Relaxed surfaces of NiZn2Cu2 (I4/mmm)

Miller indices refer to the conventional cell with roughly a = 2.7 Å, c = 16.9 Å. A slab's termination, or an adsorbate's site, needn't be the most stable one. Unless it was free, the lattice is the bulk crystal's, which may come from another functional.

A (105) slab (10 Cu, 5 Ni and 10 Zn atoms), relaxed in r2SCAN:
25
Lattice="2.6343 0 0 -1.3172 10.8118 0 0 0 22.5631" pbc="T T F"
Zn 0 8.158 6.893
Zn 0 3.992 7.039
Cu 1.317 10.373 7.146
Cu 1.317 1.735 7.156
Ni 1.317 6.097 7.277
Cu 1.317 8.763 9.113
Cu 1.317 0.123 9.186
Zn 0 2.353 9.23
Ni 1.317 4.452 9.177
Zn 0 6.603 9.26
Zn 0 4.9 11.247
Cu 0 9.262 11.184
Zn 0 0.677 11.316
Ni 1.317 2.788 11.282
Cu 1.317 7.127 11.379
Zn 0 3.224 13.333
Zn 1.317 9.785 13.303
Ni 1.317 1.125 13.386
Cu 1.317 5.454 13.378
Cu 0 7.626 13.45
Ni 0 10.292 15.286
Cu 1.317 3.842 15.407
Cu 0 6.016 15.417
Zn 0 1.585 15.524
Zn 1.317 8.231 15.67

A (105) slab with H added as an adsorbate (30 Cu, 1 H, 15 Ni and 30 Zn atoms), relaxed in r2SCAN with the first 45 atoms held:
76
Lattice="7.903 0 0 -1.3172 10.8118 0 0 0 22.5631" pbc="T T F"
Zn 0 8.158 5.643
Zn 2.634 8.158 5.643
Zn 5.269 8.158 5.643
Zn 0 3.992 5.789
Zn 2.634 3.992 5.789
Zn 5.269 3.992 5.789
Cu 1.317 1.735 5.906
Cu 3.952 1.735 5.906
Cu 6.586 1.735 5.906
Cu 1.317 10.373 5.896
Cu 3.952 10.373 5.896
Cu 6.586 10.373 5.896
Ni 1.317 6.097 6.027
Ni 3.952 6.097 6.027
Ni 6.586 6.097 6.027
Cu 1.317 0.123 7.936
Cu 3.952 0.123 7.936
Cu 6.586 0.123 7.936
Ni 1.317 4.452 7.927
Ni 3.952 4.452 7.927
Ni 6.586 4.452 7.927
Cu 1.317 8.763 7.863
Cu 3.952 8.763 7.863
Cu 6.586 8.763 7.863
Zn 0 2.353 7.98
Zn 2.634 2.353 7.98
Zn 5.269 2.353 7.98
Zn 0 6.603 8.01
Zn 2.634 6.603 8.01
Zn 5.269 6.603 8.01
Cu 0 9.262 9.934
Cu 2.634 9.262 9.934
Cu 5.269 9.262 9.934
Ni 1.317 2.788 10.032
Ni 3.952 2.788 10.032
Ni 6.586 2.788 10.032
Zn 0 4.9 9.997
Zn 2.634 4.9 9.997
Zn 5.269 4.9 9.997
Zn 0 0.677 10.066
Zn 2.634 0.677 10.066
Zn 5.269 0.677 10.066
Cu 1.317 7.127 10.129
Cu 3.952 7.127 10.129
Cu 6.586 7.127 10.129
Ni 1.312 1.134 12.136
Ni 3.955 1.134 12.135
Ni 6.584 1.136 12.129
Zn -0.002 3.234 12.082
Zn 2.634 3.232 12.079
Zn 5.268 3.236 12.082
Cu 1.317 5.457 12.123
Cu 3.948 5.463 12.125
Cu 6.587 5.465 12.125
Zn 1.316 9.805 12.059
Zn 3.941 9.797 12.069
Zn 6.595 9.797 12.069
Cu 0.003 7.64 12.204
Cu 2.629 7.641 12.204
Cu 5.267 7.635 12.187
Ni 5.267 10.302 14.036
Ni 0.015 10.294 14.093
Ni 2.618 10.294 14.093
Cu 1.317 3.845 14.155
Cu 3.948 3.848 14.155
Cu 6.588 3.85 14.153
Cu -0.001 6.018 14.168
Cu 2.635 6.019 14.168
Cu 5.267 6.014 14.16
Zn -0.004 1.592 14.27
Zn 2.634 1.618 14.256
Zn 5.271 1.595 14.269
Zn 1.316 8.177 14.415
Zn 3.963 8.224 14.411
Zn 6.573 8.224 14.41
H 1.316 10.078 15.076

A (105) slab with H added as an adsorbate (30 Cu, 1 H, 15 Ni and 30 Zn atoms), relaxed in r2SCAN with the first 45 atoms held:
76
Lattice="7.903 0 0 -1.3172 10.8118 0 0 0 22.5631" pbc="T T F"
Zn 0 8.158 5.643
Zn 2.634 8.158 5.643
Zn 5.269 8.158 5.643
Zn 0 3.992 5.789
Zn 2.634 3.992 5.789
Zn 5.269 3.992 5.789
Cu 1.317 1.735 5.906
Cu 3.952 1.735 5.906
Cu 6.586 1.735 5.906
Cu 1.317 10.373 5.896
Cu 3.952 10.373 5.896
Cu 6.586 10.373 5.896
Ni 1.317 6.097 6.027
Ni 3.952 6.097 6.027
Ni 6.586 6.097 6.027
Cu 1.317 0.123 7.936
Cu 3.952 0.123 7.936
Cu 6.586 0.123 7.936
Ni 1.317 4.452 7.927
Ni 3.952 4.452 7.927
Ni 6.586 4.452 7.927
Cu 1.317 8.763 7.863
Cu 3.952 8.763 7.863
Cu 6.586 8.763 7.863
Zn 0 2.353 7.98
Zn 2.634 2.353 7.98
Zn 5.269 2.353 7.98
Zn 0 6.603 8.01
Zn 2.634 6.603 8.01
Zn 5.269 6.603 8.01
Cu 0 9.262 9.934
Cu 2.634 9.262 9.934
Cu 5.269 9.262 9.934
Ni 1.317 2.788 10.032
Ni 3.952 2.788 10.032
Ni 6.586 2.788 10.032
Zn 0 4.9 9.997
Zn 2.634 4.9 9.997
Zn 5.269 4.9 9.997
Zn 0 0.677 10.066
Zn 2.634 0.677 10.066
Zn 5.269 0.677 10.066
Cu 1.317 7.127 10.129
Cu 3.952 7.127 10.129
Cu 6.586 7.127 10.129
Ni 1.315 1.128 12.137
Ni 3.949 1.126 12.124
Ni 6.588 1.128 12.135
Zn 0 3.228 12.079
Zn 2.623 3.232 12.106
Zn 5.28 3.23 12.106
Cu 1.319 5.455 12.119
Cu 3.952 5.453 12.114
Cu 6.583 5.456 12.12
Zn 1.314 9.782 12.051
Zn 3.95 9.79 12.053
Zn 6.589 9.781 12.055
Cu -0.001 7.599 12.234
Cu 2.636 7.629 12.197
Cu 5.266 7.63 12.198
Ni 0.01 10.287 14.035
Ni 2.629 10.292 14.033
Ni 5.265 10.281 14.033
Cu 1.327 3.837 14.207
Cu 3.953 3.838 14.162
Cu 6.576 3.836 14.207
Cu 0.001 6.004 14.207
Cu 2.659 6.027 14.152
Cu 5.246 6.029 14.153
Zn -0.001 1.541 14.261
Zn 2.638 1.585 14.273
Zn 5.265 1.579 14.27
Zn 1.318 8.226 14.414
Zn 3.949 8.239 14.426
Zn 6.587 8.23 14.414
H -0.002 4.51 15.093

A (105) slab with H added as an adsorbate (30 Cu, 1 H, 15 Ni and 30 Zn atoms), relaxed in r2SCAN with the first 45 atoms held:
76
Lattice="7.903 0 0 -1.3172 10.8118 0 0 0 22.5631" pbc="T T F"
Zn 0 8.158 5.643
Zn 2.634 8.158 5.643
Zn 5.269 8.158 5.643
Zn 0 3.992 5.789
Zn 2.634 3.992 5.789
Zn 5.269 3.992 5.789
Cu 1.317 1.735 5.906
Cu 3.952 1.735 5.906
Cu 6.586 1.735 5.906
Cu 1.317 10.373 5.896
Cu 3.952 10.373 5.896
Cu 6.586 10.373 5.896
Ni 1.317 6.097 6.027
Ni 3.952 6.097 6.027
Ni 6.586 6.097 6.027
Cu 1.317 0.123 7.936
Cu 3.952 0.123 7.936
Cu 6.586 0.123 7.936
Ni 1.317 4.452 7.927
Ni 3.952 4.452 7.927
Ni 6.586 4.452 7.927
Cu 1.317 8.763 7.863
Cu 3.952 8.763 7.863
Cu 6.586 8.763 7.863
Zn 0 2.353 7.98
Zn 2.634 2.353 7.98
Zn 5.269 2.353 7.98
Zn 0 6.603 8.01
Zn 2.634 6.603 8.01
Zn 5.269 6.603 8.01
Cu 0 9.262 9.934
Cu 2.634 9.262 9.934
Cu 5.269 9.262 9.934
Ni 1.317 2.788 10.032
Ni 3.952 2.788 10.032
Ni 6.586 2.788 10.032
Zn 0 4.9 9.997
Zn 2.634 4.9 9.997
Zn 5.269 4.9 9.997
Zn 0 0.677 10.066
Zn 2.634 0.677 10.066
Zn 5.269 0.677 10.066
Cu 1.317 7.127 10.129
Cu 3.952 7.127 10.129
Cu 6.586 7.127 10.129
Zn 6.586 9.78 12.042
Ni 1.314 1.126 12.137
Ni 6.586 1.125 12.135
Zn -0.003 3.225 12.081
Zn 2.636 3.218 12.083
Zn 5.268 3.218 12.082
Cu 1.315 5.446 12.12
Cu 3.953 5.444 12.12
Cu 6.584 5.461 12.133
Zn 1.319 9.787 12.063
Zn 3.948 9.786 12.062
Ni 3.951 1.105 12.156
Cu 0.004 7.628 12.199
Cu 2.634 7.624 12.207
Cu 5.262 7.629 12.201
Ni -0.034 10.314 14.032
Ni 5.301 10.315 14.03
Ni 2.636 10.279 14.084
Cu 1.32 3.845 14.152
Cu 3.952 3.842 14.153
Cu 6.583 3.863 14.154
Cu 0.013 6.026 14.17
Cu 2.635 6.014 14.154
Cu 5.255 6.025 14.171
Zn -0.002 1.619 14.276
Zn 2.633 1.585 14.273
Zn 5.271 1.591 14.271
Zn 1.285 8.227 14.411
Zn 3.983 8.226 14.411
Zn 6.585 8.225 14.421
H 2.654 9.372 15.334

A (105) slab with CH3 added as an adsorbate (1 C, 30 Cu, 3 H, 15 Ni and 30 Zn atoms), relaxed in r2SCAN with the first 45 atoms held:
79
Lattice="7.903 0 0 -1.3172 10.8118 0 0 0 22.5631" pbc="T T F"
Zn 0 8.158 5.643
Zn 2.634 8.158 5.643
Zn 5.269 8.158 5.643
Zn 0 3.992 5.789
Zn 2.634 3.992 5.789
Zn 5.269 3.992 5.789
Cu 1.317 1.735 5.906
Cu 3.952 1.735 5.906
Cu 6.586 1.735 5.906
Cu 1.317 10.373 5.896
Cu 3.952 10.373 5.896
Cu 6.586 10.373 5.896
Ni 1.317 6.097 6.027
Ni 3.952 6.097 6.027
Ni 6.586 6.097 6.027
Cu 1.317 0.123 7.936
Cu 3.952 0.123 7.936
Cu 6.586 0.123 7.936
Ni 1.317 4.452 7.927
Ni 3.952 4.452 7.927
Ni 6.586 4.452 7.927
Cu 1.317 8.763 7.863
Cu 3.952 8.763 7.863
Cu 6.586 8.763 7.863
Zn 0 2.353 7.98
Zn 2.634 2.353 7.98
Zn 5.269 2.353 7.98
Zn 0 6.603 8.01
Zn 2.634 6.603 8.01
Zn 5.269 6.603 8.01
Cu 0 9.262 9.934
Cu 2.634 9.262 9.934
Cu 5.269 9.262 9.934
Ni 1.317 2.788 10.032
Ni 3.952 2.788 10.032
Ni 6.586 2.788 10.032
Zn 0 4.9 9.997
Zn 2.634 4.9 9.997
Zn 5.269 4.9 9.997
Zn 0 0.677 10.066
Zn 2.634 0.677 10.066
Zn 5.269 0.677 10.066
Cu 1.317 7.127 10.129
Cu 3.952 7.127 10.129
Cu 6.586 7.127 10.129
Ni 1.323 1.136 12.136
Ni 3.949 1.144 12.128
Ni 6.575 1.138 12.137
Zn 0 3.249 12.067
Zn 2.633 3.243 12.078
Zn 5.265 3.244 12.081
Cu 1.318 5.477 12.118
Cu 3.947 5.473 12.118
Cu 6.584 5.464 12.118
Zn 1.293 9.818 12.103
Zn 3.972 9.819 12.103
Zn 6.583 9.827 12.101
Cu 5.267 7.649 12.186
Cu -0.004 7.651 12.186
Cu 2.633 7.655 12.157
Cu 1.322 3.882 14.15
Ni 2.63 10.335 14.06
Zn -0.001 1.693 14.194
Cu 3.953 3.87 14.154
Cu 6.577 3.878 14.151
Cu 0.005 6.036 14.159
Cu 2.636 6.035 14.154
Cu 5.258 6.037 14.16
Ni -0.047 10.333 14.17
Ni 5.313 10.332 14.171
Zn 2.636 1.626 14.256
Zn 5.263 1.621 14.259
Zn 6.583 8.171 14.343
Zn 1.341 8.236 14.358
Zn 3.923 8.239 14.359
C 6.584 9.873 15.84
H -0.432 10.444 16.177
H 5.7 10.447 16.177
H 6.583 8.954 16.439

A (105) slab with CH3 added as an adsorbate (1 C, 30 Cu, 3 H, 15 Ni and 30 Zn atoms), relaxed in r2SCAN with the first 45 atoms held:
79
Lattice="7.903 0 0 -1.3172 10.8118 0 0 0 22.5631" pbc="T T F"
Zn 0 8.158 5.643
Zn 2.634 8.158 5.643
Zn 5.269 8.158 5.643
Zn 0 3.992 5.789
Zn 2.634 3.992 5.789
Zn 5.269 3.992 5.789
Cu 1.317 1.735 5.906
Cu 3.952 1.735 5.906
Cu 6.586 1.735 5.906
Cu 1.317 10.373 5.896
Cu 3.952 10.373 5.896
Cu 6.586 10.373 5.896
Ni 1.317 6.097 6.027
Ni 3.952 6.097 6.027
Ni 6.586 6.097 6.027
Cu 1.317 0.123 7.936
Cu 3.952 0.123 7.936
Cu 6.586 0.123 7.936
Ni 1.317 4.452 7.927
Ni 3.952 4.452 7.927
Ni 6.586 4.452 7.927
Cu 1.317 8.763 7.863
Cu 3.952 8.763 7.863
Cu 6.586 8.763 7.863
Zn 0 2.353 7.98
Zn 2.634 2.353 7.98
Zn 5.269 2.353 7.98
Zn 0 6.603 8.01
Zn 2.634 6.603 8.01
Zn 5.269 6.603 8.01
Cu 0 9.262 9.934
Cu 2.634 9.262 9.934
Cu 5.269 9.262 9.934
Ni 1.317 2.788 10.032
Ni 3.952 2.788 10.032
Ni 6.586 2.788 10.032
Zn 0 4.9 9.997
Zn 2.634 4.9 9.997
Zn 5.269 4.9 9.997
Zn 0 0.677 10.066
Zn 2.634 0.677 10.066
Zn 5.269 0.677 10.066
Cu 1.317 7.127 10.129
Cu 3.952 7.127 10.129
Cu 6.586 7.127 10.129
Ni 3.949 1.146 12.118
Ni 1.322 1.151 12.13
Ni 6.577 1.152 12.132
Zn -0.001 3.25 12.076
Zn 2.635 3.252 12.075
Zn 5.264 3.253 12.077
Cu 1.317 5.475 12.12
Cu 3.946 5.479 12.122
Cu 6.585 5.472 12.122
Zn 1.288 9.823 12.112
Zn 3.976 9.824 12.111
Zn 6.584 9.836 12.12
Cu 5.26 7.65 12.173
Cu 0.004 7.65 12.173
Cu 2.631 7.659 12.172
Ni 2.632 10.323 14.063
Zn 2.647 1.618 14.24
Zn 5.252 1.619 14.24
Zn -0.002 1.659 14.227
Cu 1.321 3.854 14.152
Cu 3.947 3.864 14.155
Cu 6.582 3.857 14.153
Cu 0.013 6.013 14.159
Cu 2.629 6.028 14.156
Cu 5.255 6.014 14.16
Ni -0.047 10.319 14.198
Ni 5.308 10.317 14.196
Zn 6.583 8.143 14.312
Zn 1.326 8.233 14.388
Zn 3.938 8.23 14.387
C 6.583 10.737 15.874
H -0.453 10.188 16.277
H 5.696 10.206 16.261
H 0.001 0.906 16.365

A (105) slab with CH3 added as an adsorbate (1 C, 30 Cu, 3 H, 15 Ni and 30 Zn atoms), relaxed in r2SCAN with the first 45 atoms held:
79
Lattice="7.903 0 0 -1.3172 10.8118 0 0 0 22.5631" pbc="T T F"
Zn 0 8.158 5.643
Zn 2.634 8.158 5.643
Zn 5.269 8.158 5.643
Zn 0 3.992 5.789
Zn 2.634 3.992 5.789
Zn 5.269 3.992 5.789
Cu 1.317 1.735 5.906
Cu 3.952 1.735 5.906
Cu 6.586 1.735 5.906
Cu 1.317 10.373 5.896
Cu 3.952 10.373 5.896
Cu 6.586 10.373 5.896
Ni 1.317 6.097 6.027
Ni 3.952 6.097 6.027
Ni 6.586 6.097 6.027
Cu 1.317 0.123 7.936
Cu 3.952 0.123 7.936
Cu 6.586 0.123 7.936
Ni 1.317 4.452 7.927
Ni 3.952 4.452 7.927
Ni 6.586 4.452 7.927
Cu 1.317 8.763 7.863
Cu 3.952 8.763 7.863
Cu 6.586 8.763 7.863
Zn 0 2.353 7.98
Zn 2.634 2.353 7.98
Zn 5.269 2.353 7.98
Zn 0 6.603 8.01
Zn 2.634 6.603 8.01
Zn 5.269 6.603 8.01
Cu 0 9.262 9.934
Cu 2.634 9.262 9.934
Cu 5.269 9.262 9.934
Ni 1.317 2.788 10.032
Ni 3.952 2.788 10.032
Ni 6.586 2.788 10.032
Zn 0 4.9 9.997
Zn 2.634 4.9 9.997
Zn 5.269 4.9 9.997
Zn 0 0.677 10.066
Zn 2.634 0.677 10.066
Zn 5.269 0.677 10.066
Cu 1.317 7.127 10.129
Cu 3.952 7.127 10.129
Cu 6.586 7.127 10.129
Zn 3.953 9.791 12.041
Ni 3.954 1.133 12.127
Ni 6.581 1.135 12.131
Zn 0 3.229 12.08
Zn 2.634 3.229 12.078
Zn 5.265 3.235 12.082
Cu 1.32 5.452 12.117
Cu 3.948 5.474 12.132
Cu 6.582 5.454 12.117
Zn 1.299 9.808 12.091
Zn 6.603 9.808 12.093
Ni 1.315 1.114 12.16
Cu 0 7.631 12.198
Cu 2.626 7.646 12.192
Cu 5.271 7.641 12.185
Ni 2.673 10.332 14.029
Ni 5.23 10.329 14.033
Zn 2.647 1.622 14.244
Cu 1.316 3.853 14.15
Cu 3.951 3.879 14.155
Cu 6.588 3.862 14.154
Cu 0.001 6.026 14.151
Cu 2.622 6.034 14.17
Cu 5.276 6.035 14.168
Ni 0.008 10.287 14.201
Zn -0.009 1.61 14.25
Zn 5.268 1.636 14.274
Zn 1.343 8.229 14.381
Zn 3.95 8.234 14.408
Zn 6.553 8.226 14.362
C 0.049 9.576 16.098
H 0.89 9.008 16.512
H -0.857 9.133 16.524
H 0.134 10.587 16.509
